Relaxed structures from a DFT study of Mo(N(CH3)2)(NH3) adsorbed on Mo/N-terminated β-Mo2N(001)

They can include metastable forms and reference structures, such as a clean host or a free molecule. Learned potentials proposed many of the starting structures, and made any amorphous part.

A slab (C2H9Mo73N38), relaxed in rev-vdW-DF2 with the first 72 atoms held:
122
Lattice="12.0037 0 0 -3.0009 9.0027 0 0 0 27.5" pbc="T T F"
Mo 1.511 1.5 6
Mo 7.512 1.5 6
Mo -1.49 4.501 6
Mo 4.511 4.501 6
Mo 1.51 7.502 6
Mo 7.512 7.502 6
N 0.01 0 6.094
N 6.012 0 6.094
N 3.011 3.001 6.094
N 9.013 3.001 6.094
N 0.01 6.002 6.094
N 6.012 6.002 6.094
Mo 4.511 1.5 6.189
Mo 10.513 1.5 6.189
Mo 1.511 4.501 6.189
Mo 7.512 4.501 6.189
Mo -1.49 7.502 6.189
Mo 4.511 7.502 6.189
Mo 3.011 0 7.997
Mo 9.013 0 7.997
Mo 0.01 3.001 7.997
Mo 6.012 3.001 7.997
Mo 3.011 6.002 7.997
Mo 9.013 6.002 7.997
N 1.511 1.5 8.091
N 7.512 1.5 8.091
N -1.49 4.501 8.091
N 4.511 4.501 8.091
N 1.51 7.502 8.091
N 7.512 7.502 8.091
Mo 0.01 0 8.185
Mo 6.012 0 8.185
Mo 3.011 3.001 8.185
Mo 9.013 3.001 8.185
Mo 0.01 6.002 8.185
Mo 6.012 6.002 8.185
Mo 4.511 1.5 9.993
Mo 10.513 1.5 9.993
Mo 1.511 4.501 9.993
Mo 7.512 4.501 9.993
Mo -1.49 7.502 9.993
Mo 4.511 7.502 9.993
N 3.011 0 10.088
N 9.013 0 10.088
N 0.01 3.001 10.088
N 6.012 3.001 10.088
N 3.011 6.002 10.088
N 9.013 6.002 10.088
Mo 1.511 1.5 10.182
Mo 7.512 1.5 10.182
Mo -1.49 4.501 10.182
Mo 4.511 4.501 10.182
Mo 1.51 7.502 10.182
Mo 7.512 7.502 10.182
Mo 0.01 0 11.99
Mo 6.012 0 11.99
Mo 3.011 3.001 11.99
Mo 9.013 3.001 11.99
Mo 0.01 6.002 11.99
Mo 6.012 6.002 11.99
N 4.511 1.5 12.084
N 10.513 1.5 12.084
N 1.511 4.501 12.084
N 7.512 4.501 12.084
N -1.49 7.502 12.084
N 4.511 7.502 12.084
Mo 3.011 0 12.178
Mo 9.013 0 12.178
Mo 0.01 3.001 12.178
Mo 6.012 3.001 12.178
Mo 3.011 6.002 12.178
Mo 9.013 6.002 12.178
N 2.999 3 14.043
N -0.01 6.027 14.049
N 0.007 0.001 14.053
Mo 1.514 1.508 14.14
Mo 7.539 1.458 14.114
N 9.015 2.999 14.053
N 6.021 5.987 14.055
Mo 1.518 7.516 14.142
N 3.013 9.001 14.057
Mo -1.503 4.512 14.157
Mo 1.499 4.535 14.235
Mo 4.497 4.485 14.158
Mo 7.559 4.545 14.24
Mo 4.523 7.493 14.245
Mo 7.525 7.492 14.163
Mo 4.499 1.509 14.268
Mo 10.509 1.499 14.253
Mo -1.53 7.477 14.258
Mo -0.007 2.999 15.985
Mo 0.019 5.956 16.04
Mo 3.011 6.008 15.989
Mo 6.003 6.033 16.049
Mo 9.011 6.003 15.994
Mo 6.011 8.999 15.994
Mo 8.965 8.991 16.048
Mo 5.974 0.057 16.077
Mo 3.025 3.001 16.117
Mo 6.07 2.988 16.059
Mo 9.045 3.012 16.053
Mo 0.012 8.986 16.121
N 1.422 1.514 16.254
N 7.584 1.492 16.265
N -1.497 4.518 16.342
N 4.512 4.581 16.298
N 1.517 7.466 16.257
N 7.514 7.484 16.347
Mo 4.464 1.777 17.614
N 3.266 0.102 18.321
H 1.64 1.44 18.647
H 1.815 7.678 18.598
H 0.179 7.097 19.039
C 0.86 7.976 19.044
C 2.082 0.533 19.08
H -1.689 8.738 19.086
H 4.658 3.613 19.63
N 4.641 2.591 19.708
H 2.347 0.73 20.141
H 5.532 2.302 20.124
H 1.034 8.252 20.104
H 3.883 2.333 20.349

A slab (C2H9Mo73N38), relaxed in rev-vdW-DF2 with the first 72 atoms held:
122
Lattice="12.0037 0 0 -3.0009 9.0027 0 0 0 27.5" pbc="T T F"
Mo 1.511 1.5 6
Mo 7.512 1.5 6
Mo -1.49 4.501 6
Mo 4.511 4.501 6
Mo 1.51 7.502 6
Mo 7.512 7.502 6
N 0.01 0 6.094
N 6.012 0 6.094
N 3.011 3.001 6.094
N 9.013 3.001 6.094
N 0.01 6.002 6.094
N 6.012 6.002 6.094
Mo 4.511 1.5 6.189
Mo 10.513 1.5 6.189
Mo 1.511 4.501 6.189
Mo 7.512 4.501 6.189
Mo -1.49 7.502 6.189
Mo 4.511 7.502 6.189
Mo 3.011 0 7.997
Mo 9.013 0 7.997
Mo 0.01 3.001 7.997
Mo 6.012 3.001 7.997
Mo 3.011 6.002 7.997
Mo 9.013 6.002 7.997
N 1.511 1.5 8.091
N 7.512 1.5 8.091
N -1.49 4.501 8.091
N 4.511 4.501 8.091
N 1.51 7.502 8.091
N 7.512 7.502 8.091
Mo 0.01 0 8.185
Mo 6.012 0 8.185
Mo 3.011 3.001 8.185
Mo 9.013 3.001 8.185
Mo 0.01 6.002 8.185
Mo 6.012 6.002 8.185
Mo 4.511 1.5 9.993
Mo 10.513 1.5 9.993
Mo 1.511 4.501 9.993
Mo 7.512 4.501 9.993
Mo -1.49 7.502 9.993
Mo 4.511 7.502 9.993
N 3.011 0 10.088
N 9.013 0 10.088
N 0.01 3.001 10.088
N 6.012 3.001 10.088
N 3.011 6.002 10.088
N 9.013 6.002 10.088
Mo 1.511 1.5 10.182
Mo 7.512 1.5 10.182
Mo -1.49 4.501 10.182
Mo 4.511 4.501 10.182
Mo 1.51 7.502 10.182
Mo 7.512 7.502 10.182
Mo 0.01 0 11.99
Mo 6.012 0 11.99
Mo 3.011 3.001 11.99
Mo 9.013 3.001 11.99
Mo 0.01 6.002 11.99
Mo 6.012 6.002 11.99
N 4.511 1.5 12.084
N 10.513 1.5 12.084
N 1.511 4.501 12.084
N 7.512 4.501 12.084
N -1.49 7.502 12.084
N 4.511 7.502 12.084
Mo 3.011 0 12.178
Mo 9.013 0 12.178
Mo 0.01 3.001 12.178
Mo 6.012 3.001 12.178
Mo 3.011 6.002 12.178
Mo 9.013 6.002 12.178
N 3.009 2.996 14.036
N -2.997 8.998 14.044
Mo 1.471 1.562 14.058
N 9.016 2.997 14.059
N 0.007 6.007 14.056
N 6.023 5.975 14.059
N 3.022 8.992 14.053
Mo 7.494 1.51 14.157
Mo -1.505 4.52 14.159
Mo 4.495 4.462 14.181
Mo -1.568 7.424 14.218
Mo 1.532 7.497 14.158
Mo 4.515 7.46 14.243
Mo 7.515 7.497 14.162
Mo 4.549 1.537 14.258
Mo 10.526 1.508 14.251
Mo 1.518 4.509 14.265
Mo 7.54 4.511 14.258
Mo 2.962 0.018 16.032
Mo 5.99 2.935 16.05
Mo -0.007 3.01 15.973
Mo 3.008 6.021 16.009
Mo 9.014 6.009 15.996
Mo 6.016 8.991 15.977
Mo 8.975 8.974 16.043
Mo 6.106 0.067 16.103
Mo 9.052 2.995 16.055
Mo 0.032 5.972 16.054
Mo 6.023 6.014 16.05
N 1.428 1.538 16.174
Mo 3.119 2.972 16.168
N 7.597 1.526 16.329
N -1.502 4.532 16.341
N 4.542 4.539 16.308
N 1.533 7.487 16.302
N 7.504 7.492 16.348
Mo 4.244 0.88 17.72
N 3.326 2.702 18.349
H 1.467 1.702 18.608
H 5.154 3.74 18.65
C 2.08 2.468 19.1
C 4.16 3.635 19.112
H 1.485 3.401 19.158
H 3.697 4.641 19.151
H 1.267 7.634 19.234
N 0.902 8.553 19.516
H -0.104 8.434 19.678
H 2.303 2.143 20.138
H 4.293 3.275 20.151
H 1.35 8.813 20.4

A slab (C2H9Mo73N38), relaxed in rev-vdW-DF2 with the first 72 atoms held:
122
Lattice="12.0037 0 0 -3.0009 9.0027 0 0 0 27.5" pbc="T T F"
Mo 1.511 1.5 6
Mo 7.512 1.5 6
Mo -1.49 4.501 6
Mo 4.511 4.501 6
Mo 1.51 7.502 6
Mo 7.512 7.502 6
N 0.01 0 6.094
N 6.012 0 6.094
N 3.011 3.001 6.094
N 9.013 3.001 6.094
N 0.01 6.002 6.094
N 6.012 6.002 6.094
Mo 4.511 1.5 6.189
Mo 10.513 1.5 6.189
Mo 1.511 4.501 6.189
Mo 7.512 4.501 6.189
Mo -1.49 7.502 6.189
Mo 4.511 7.502 6.189
Mo 3.011 0 7.997
Mo 9.013 0 7.997
Mo 0.01 3.001 7.997
Mo 6.012 3.001 7.997
Mo 3.011 6.002 7.997
Mo 9.013 6.002 7.997
N 1.511 1.5 8.091
N 7.512 1.5 8.091
N -1.49 4.501 8.091
N 4.511 4.501 8.091
N 1.51 7.502 8.091
N 7.512 7.502 8.091
Mo 0.01 0 8.185
Mo 6.012 0 8.185
Mo 3.011 3.001 8.185
Mo 9.013 3.001 8.185
Mo 0.01 6.002 8.185
Mo 6.012 6.002 8.185
Mo 4.511 1.5 9.993
Mo 10.513 1.5 9.993
Mo 1.511 4.501 9.993
Mo 7.512 4.501 9.993
Mo -1.49 7.502 9.993
Mo 4.511 7.502 9.993
N 3.011 0 10.088
N 9.013 0 10.088
N 0.01 3.001 10.088
N 6.012 3.001 10.088
N 3.011 6.002 10.088
N 9.013 6.002 10.088
Mo 1.511 1.5 10.182
Mo 7.512 1.5 10.182
Mo -1.49 4.501 10.182
Mo 4.511 4.501 10.182
Mo 1.51 7.502 10.182
Mo 7.512 7.502 10.182
Mo 0.01 0 11.99
Mo 6.012 0 11.99
Mo 3.011 3.001 11.99
Mo 9.013 3.001 11.99
Mo 0.01 6.002 11.99
Mo 6.012 6.002 11.99
N 4.511 1.5 12.084
N 10.513 1.5 12.084
N 1.511 4.501 12.084
N 7.512 4.501 12.084
N -1.49 7.502 12.084
N 4.511 7.502 12.084
Mo 3.011 0 12.178
Mo 9.013 0 12.178
Mo 0.01 3.001 12.178
Mo 6.012 3.001 12.178
Mo 3.011 6.002 12.178
Mo 9.013 6.002 12.178
N 11.994 0.009 14.041
N 3.018 2.998 14.031
Mo 1.57 1.473 14.057
N 9.005 3.005 14.057
N 0.024 5.997 14.078
N 6.001 5.999 14.066
N 3.017 8.995 14.06
Mo 10.417 1.411 14.209
Mo 7.529 1.495 14.163
Mo -1.469 4.51 14.165
Mo 4.492 4.476 14.174
Mo -1.529 7.507 14.205
Mo 1.553 7.462 14.171
Mo 7.508 7.491 14.164
Mo 4.531 1.521 14.252
Mo 1.538 4.515 14.295
Mo 7.493 4.495 14.26
Mo 4.526 7.524 14.267
Mo 3.031 0.029 15.951
Mo 9.03 0.009 16.001
Mo -0.047 2.825 15.986
Mo 6.039 3.004 16
Mo 9.041 5.972 15.998
Mo 8.998 8.918 16.039
Mo 6.009 0.066 16.053
Mo 9.012 3.047 16.057
Mo 2.98 6.014 16.058
Mo 6.018 6.031 16.062
Mo -0.016 6.291 16.106
N 1.537 1.405 16.184
Mo 2.966 3.133 16.17
N 7.554 1.519 16.335
N -1.417 4.533 16.293
N 4.562 4.515 16.294
N 7.51 7.474 16.341
N 1.589 7.607 16.37
Mo 0.887 4.313 17.471
N 2.645 3.401 18.329
H 1.647 1.546 18.622
H 3.72 5.219 18.587
C 2.399 2.179 19.112
C 3.56 4.253 19.094
H 3.332 1.591 19.214
H 4.549 3.77 19.219
H -1.2 4.43 19.198
N -0.244 4.121 19.416
H -0.303 3.147 19.73
H 2.051 2.43 20.135
H 3.148 4.459 20.101
H 0.101 4.694 20.194

A slab (C2H9Mo73N38), relaxed in rev-vdW-DF2 with the first 72 atoms held:
122
Lattice="12.0037 0 0 -3.0009 9.0027 0 0 0 27.5" pbc="T T F"
Mo 1.511 1.5 6
Mo 7.512 1.5 6
Mo -1.49 4.501 6
Mo 4.511 4.501 6
Mo 1.51 7.502 6
Mo 7.512 7.502 6
N 0.01 0 6.094
N 6.012 0 6.094
N 3.011 3.001 6.094
N 9.013 3.001 6.094
N 0.01 6.002 6.094
N 6.012 6.002 6.094
Mo 4.511 1.5 6.189
Mo 10.513 1.5 6.189
Mo 1.511 4.501 6.189
Mo 7.512 4.501 6.189
Mo -1.49 7.502 6.189
Mo 4.511 7.502 6.189
Mo 3.011 0 7.997
Mo 9.013 0 7.997
Mo 0.01 3.001 7.997
Mo 6.012 3.001 7.997
Mo 3.011 6.002 7.997
Mo 9.013 6.002 7.997
N 1.511 1.5 8.091
N 7.512 1.5 8.091
N -1.49 4.501 8.091
N 4.511 4.501 8.091
N 1.51 7.502 8.091
N 7.512 7.502 8.091
Mo 0.01 0 8.185
Mo 6.012 0 8.185
Mo 3.011 3.001 8.185
Mo 9.013 3.001 8.185
Mo 0.01 6.002 8.185
Mo 6.012 6.002 8.185
Mo 4.511 1.5 9.993
Mo 10.513 1.5 9.993
Mo 1.511 4.501 9.993
Mo 7.512 4.501 9.993
Mo -1.49 7.502 9.993
Mo 4.511 7.502 9.993
N 3.011 0 10.088
N 9.013 0 10.088
N 0.01 3.001 10.088
N 6.012 3.001 10.088
N 3.011 6.002 10.088
N 9.013 6.002 10.088
Mo 1.511 1.5 10.182
Mo 7.512 1.5 10.182
Mo -1.49 4.501 10.182
Mo 4.511 4.501 10.182
Mo 1.51 7.502 10.182
Mo 7.512 7.502 10.182
Mo 0.01 0 11.99
Mo 6.012 0 11.99
Mo 3.011 3.001 11.99
Mo 9.013 3.001 11.99
Mo 0.01 6.002 11.99
Mo 6.012 6.002 11.99
N 4.511 1.5 12.084
N 10.513 1.5 12.084
N 1.511 4.501 12.084
N 7.512 4.501 12.084
N -1.49 7.502 12.084
N 4.511 7.502 12.084
Mo 3.011 0 12.178
Mo 9.013 0 12.178
Mo 0.01 3.001 12.178
Mo 6.012 3.001 12.178
Mo 3.011 6.002 12.178
Mo 9.013 6.002 12.178
N 11.999 0.007 14.049
N 8.992 3.016 14.042
N 0.004 6 14.027
N 3.012 2.995 14.064
Mo -1.452 4.478 14.062
N 6.007 6.008 14.051
Mo 7.484 7.535 14.107
N 3.003 9 14.064
Mo 1.514 1.476 14.165
Mo 7.495 1.517 14.16
Mo 10.509 1.512 14.247
Mo 7.435 4.44 14.23
Mo 4.52 4.501 14.165
Mo -1.435 7.544 14.235
Mo 1.478 7.492 14.178
Mo 4.536 1.523 14.261
Mo 1.503 4.502 14.267
Mo 4.519 7.517 14.265
Mo 9.001 0.015 15.993
Mo -0.006 2.982 15.969
Mo 6.009 3.022 15.998
Mo 8.994 2.953 16.041
Mo 3.022 6.003 15.988
Mo -0.048 8.954 16.042
Mo 0.141 0.003 16.101
Mo 6.042 0.009 16.06
Mo 2.994 3.033 16.055
Mo 5.971 5.99 16.058
Mo 9.065 6.045 16.142
Mo -0.004 6.084 16.148
N -1.478 4.441 16.177
N 7.443 7.548 16.226
N 1.545 1.551 16.341
N 1.564 7.52 16.305
N 7.481 1.523 16.35
N 4.502 4.495 16.353
Mo -2.115 7.209 17.913
N -0.263 6.26 18.32
H -1.277 4.404 18.571
H 7.328 7.607 18.576
H 0.815 8.067 18.643
C -0.518 5.017 19.073
H 1.676 6.584 19.138
C 0.684 7.075 19.098
H 0.415 4.424 19.153
N 8.105 7.482 19.248
H 7.883 6.65 19.809
H 8.114 8.299 19.866
H -0.861 5.245 20.103
H 0.321 7.205 20.136

A slab (C2H9Mo73N38), relaxed in rev-vdW-DF2 with the first 72 atoms held:
122
Lattice="12.0037 0 0 -3.0009 9.0027 0 0 0 27.5" pbc="T T F"
Mo 1.511 1.5 6
Mo 7.512 1.5 6
Mo -1.49 4.501 6
Mo 4.511 4.501 6
Mo 1.51 7.502 6
Mo 7.512 7.502 6
N 0.01 0 6.094
N 6.012 0 6.094
N 3.011 3.001 6.094
N 9.013 3.001 6.094
N 0.01 6.002 6.094
N 6.012 6.002 6.094
Mo 4.511 1.5 6.189
Mo 10.513 1.5 6.189
Mo 1.511 4.501 6.189
Mo 7.512 4.501 6.189
Mo -1.49 7.502 6.189
Mo 4.511 7.502 6.189
Mo 3.011 0 7.997
Mo 9.013 0 7.997
Mo 0.01 3.001 7.997
Mo 6.012 3.001 7.997
Mo 3.011 6.002 7.997
Mo 9.013 6.002 7.997
N 1.511 1.5 8.091
N 7.512 1.5 8.091
N -1.49 4.501 8.091
N 4.511 4.501 8.091
N 1.51 7.502 8.091
N 7.512 7.502 8.091
Mo 0.01 0 8.185
Mo 6.012 0 8.185
Mo 3.011 3.001 8.185
Mo 9.013 3.001 8.185
Mo 0.01 6.002 8.185
Mo 6.012 6.002 8.185
Mo 4.511 1.5 9.993
Mo 10.513 1.5 9.993
Mo 1.511 4.501 9.993
Mo 7.512 4.501 9.993
Mo -1.49 7.502 9.993
Mo 4.511 7.502 9.993
N 3.011 0 10.088
N 9.013 0 10.088
N 0.01 3.001 10.088
N 6.012 3.001 10.088
N 3.011 6.002 10.088
N 9.013 6.002 10.088
Mo 1.511 1.5 10.182
Mo 7.512 1.5 10.182
Mo -1.49 4.501 10.182
Mo 4.511 4.501 10.182
Mo 1.51 7.502 10.182
Mo 7.512 7.502 10.182
Mo 0.01 0 11.99
Mo 6.012 0 11.99
Mo 3.011 3.001 11.99
Mo 9.013 3.001 11.99
Mo 0.01 6.002 11.99
Mo 6.012 6.002 11.99
N 4.511 1.5 12.084
N 10.513 1.5 12.084
N 1.511 4.501 12.084
N 7.512 4.501 12.084
N -1.49 7.502 12.084
N 4.511 7.502 12.084
Mo 3.011 0 12.178
Mo 9.013 0 12.178
Mo 0.01 3.001 12.178
Mo 6.012 3.001 12.178
Mo 3.011 6.002 12.178
Mo 9.013 6.002 12.178
N 2.999 3 14.043
N -0.01 6.026 14.049
N 0.008 0.001 14.053
Mo 1.514 1.509 14.14
Mo 7.539 1.458 14.114
N 9.015 2.998 14.053
N 6.022 5.987 14.055
Mo 1.518 7.516 14.141
N 3.013 9.001 14.057
Mo -1.504 4.512 14.157
Mo 1.499 4.534 14.235
Mo 4.497 4.485 14.158
Mo 7.559 4.544 14.24
Mo 4.523 7.493 14.245
Mo 7.526 7.492 14.163
Mo 4.499 1.508 14.268
Mo 10.509 1.499 14.253
Mo -1.53 7.477 14.258
Mo -0.007 2.999 15.985
Mo 0.02 5.955 16.04
Mo 3.011 6.008 15.989
Mo 6.003 6.033 16.049
Mo 9.01 6.002 15.994
Mo 6.011 9 15.994
Mo 8.965 8.991 16.048
Mo 5.974 0.057 16.077
Mo 3.026 3.001 16.117
Mo 6.07 2.987 16.06
Mo 9.046 3.011 16.053
Mo 0.012 8.987 16.121
N 1.422 1.514 16.254
N 7.584 1.492 16.264
N -1.497 4.518 16.342
N 4.513 4.582 16.298
N 1.516 7.465 16.256
N 7.514 7.485 16.347
Mo 4.465 1.776 17.614
N 3.267 0.099 18.32
H 1.648 1.444 18.65
H 1.813 7.672 18.595
H 0.175 7.094 19.034
C 0.858 7.97 19.042
C 2.083 0.533 19.079
H -1.692 8.741 19.08
H 4.638 3.614 19.628
N 4.643 2.592 19.707
H 2.347 0.723 20.142
H 5.546 2.323 20.112
H 1.033 8.244 20.102
H 3.898 2.319 20.357
